Relaxed crystal structures

CaWO4 (I41/a), relaxed in PBE:
{"group": "I4_1/a", "origin": 2, "cell": {"a": 5.304, "c": 11.529}, "sites": [["Ca", "4b", 0, 0.25, 0.625], ["W", "4a", 0, 0.25, 0.125], ["O", "16f", 0.1493, 0.0076, 0.2101]]}

AlWO4 (C2/m), no spin, relaxed in r2SCAN:
{"group": "C2/m", "cell": {"a": 9.113, "b": 5.72, "c": 4.56, "beta": 92.32}, "sites": [["W", "4g", 0, 0.2279, 0], ["Al", "4i", 0.2605, 0, 0.489], ["O", "8j", 0.1504, 0.2462, 0.3019], ["O", "4i", 0.4023, 0, 0.2], ["O", "4i", 0.1148, 0, 0.7773]]}

AlReO4 (C2/m), relaxed in PBE:
{"group": "C2/m", "cell": {"a": 9.242, "b": 5.599, "c": 4.641, "beta": 93.23}, "sites": [["Re", "4g", 0, 0.2184, 0], ["Al", "4i", 0.265, 0, 0.4877], ["O", "8j", 0.1503, 0.2415, 0.3041], ["O", "4i", 0.4053, 0, 0.1948], ["O", "4i", 0.1183, 0, 0.7784]]}
